Relaxed surfaces of Y2Mo3O12 (Pbcn)

Miller indices refer to the conventional cell with roughly a = 13.9 Å, b = 10.0 Å, c = 10.1 Å. A slab's termination, or an adsorbate's site, needn't be the most stable one. Unless it was free, the lattice is the bulk crystal's, which may come from another functional.

A (100) slab (12 Mo, 48 O and 8 Y atoms), relaxed in r2SCAN:
68
Lattice="10.019 0 0 0 10.1288 0 0 0 28.8697" pbc="T T F"
O 8.236 4.703 7.619
O 1.783 9.768 7.619
O 8.626 2.089 8.675
O 1.393 7.154 8.675
O 0.749 4.122 8.81
O 9.27 9.186 8.81
Mo 8.993 3.836 8.858
Mo 1.026 8.9 8.858
Y 7.65 0.325 9.486
Y 2.369 5.389 9.486
O 5.802 1.622 9.683
O 4.217 6.686 9.683
O 3.789 3.689 9.803
O 6.23 8.753 9.803
O 8.36 4.394 10.437
O 1.66 9.458 10.437
Mo 4.758 2.555 10.75
Mo 5.261 7.619 10.75
O 8.203 0.592 11.562
O 3.692 1.463 11.632
O 1.816 5.657 11.562
O 6.327 6.528 11.632
O 5.764 3.44 11.9
O 4.255 8.504 11.9
Y 7.511 4.786 12.423
Y 2.508 9.85 12.423
O 0.685 0.981 12.931
O 9.334 6.046 12.931
Mo 8.964 1.213 13.046
Mo 1.055 6.277 13.046
O 8.583 2.924 13.209
O 1.436 7.988 13.209
O 3.336 0.315 14.448
O 8.346 0.315 14.422
O 1.673 5.379 14.422
O 6.683 5.379 14.448
O 3.573 2.924 15.661
O 6.446 7.988 15.661
Mo 3.955 1.213 15.824
Mo 6.064 6.277 15.824
O 5.695 0.981 15.939
O 4.324 6.046 15.939
Y 2.501 4.786 16.447
Y 7.518 9.85 16.447
O 0.755 3.44 16.97
O 9.264 8.504 16.97
O 8.702 1.463 17.238
O 1.317 6.528 17.238
O 3.193 0.592 17.307
O 6.826 5.657 17.307
Mo 9.767 2.555 18.12
Mo 0.252 7.619 18.12
O 3.35 4.394 18.432
O 6.669 9.458 18.432
O 8.798 3.689 19.067
O 1.221 8.753 19.067
O 0.793 1.622 19.186
O 9.226 6.686 19.186
Y 2.641 0.325 19.384
Y 7.378 5.389 19.384
Mo 3.983 3.836 20.012
Mo 6.036 8.9 20.012
O 5.758 4.122 20.06
O 4.261 9.186 20.06
O 3.616 2.089 20.195
O 6.403 7.154 20.195
O 3.226 4.703 21.251
O 6.793 9.768 21.251
